Relaxed surfaces of Zr5Ge2Sb2 (Cmcm)

Miller indices refer to the conventional cell with roughly a = 14.7 Å, b = 8.4 Å, c = 5.8 Å. A slab's termination, or an adsorbate's site, needn't be the most stable one. Unless it was free, the lattice is the bulk crystal's, which may come from another functional.

A (100) slab (4 Ge, 4 Sb and 10 Zr atoms), relaxed in r2SCAN:
18
Lattice="5.8239 0 0 0 8.532 0 0 0 20.8378" pbc="T T F"
Sb 4.368 2.5 7.404
Sb 1.456 6.032 7.404
Zr 0 0 8.174
Zr 2.912 0 8.174
Zr 1.456 3.029 8.487
Zr 4.368 5.503 8.487
Ge 1.456 0.951 10.419
Zr 4.368 1.915 10.419
Ge 0 4.266 10.419
Ge 2.912 4.266 10.419
Zr 1.456 6.617 10.419
Ge 4.368 7.581 10.419
Zr 1.456 3.029 12.351
Zr 4.368 5.503 12.351
Zr 0 0 12.664
Zr 2.912 0 12.664
Sb 4.368 2.5 13.434
Sb 1.456 6.032 13.434

A (100) slab with H added as an adsorbate (4 Ge, 1 H, 4 Sb and 10 Zr atoms), relaxed in r2SCAN with the first 12 atoms held:
19
Lattice="5.8239 0 0 0 8.532 0 0 0 20.8378" pbc="T T F"
Sb 4.368 2.5 6.154
Sb 1.456 6.032 6.154
Zr 0 0 6.924
Zr 2.912 0 6.924
Zr 1.456 3.029 7.237
Zr 4.368 5.503 7.237
Ge 1.456 0.951 9.169
Zr 4.368 1.915 9.169
Ge 0 4.266 9.169
Ge 2.912 4.266 9.169
Zr 1.456 6.617 9.169
Ge 4.368 7.581 9.169
Zr 1.456 3.005 11.106
Zr 4.368 5.479 11.155
Zr 0.003 8.512 11.396
Zr 2.91 8.512 11.396
Sb 4.367 2.473 12.174
Sb 1.456 6.009 12.181
H 4.368 7.253 12.218

A (100) slab with OH added as an adsorbate (4 Ge, 1 H, 1 O, 4 Sb and 10 Zr atoms), relaxed in r2SCAN with the first 12 atoms held:
20
Lattice="5.8239 0 0 0 8.532 0 0 0 20.8378" pbc="T T F"
Sb 4.368 2.5 6.154
Sb 1.456 6.032 6.154
Zr 0 0 6.924
Zr 2.912 0 6.924
Zr 1.456 3.029 7.237
Zr 4.368 5.503 7.237
Ge 1.456 0.951 9.169
Zr 4.368 1.915 9.169
Ge 0 4.266 9.169
Ge 2.912 4.266 9.169
Zr 1.456 6.617 9.169
Ge 4.368 7.581 9.169
Zr 4.368 5.549 11.103
Zr 1.456 3.076 11.155
Zr 2.919 0.023 11.403
Zr 5.817 0.023 11.403
Sb 4.368 2.601 12.155
Sb 1.456 6.036 12.172
O 1.456 1.234 12.591
H 1.457 1.438 13.531
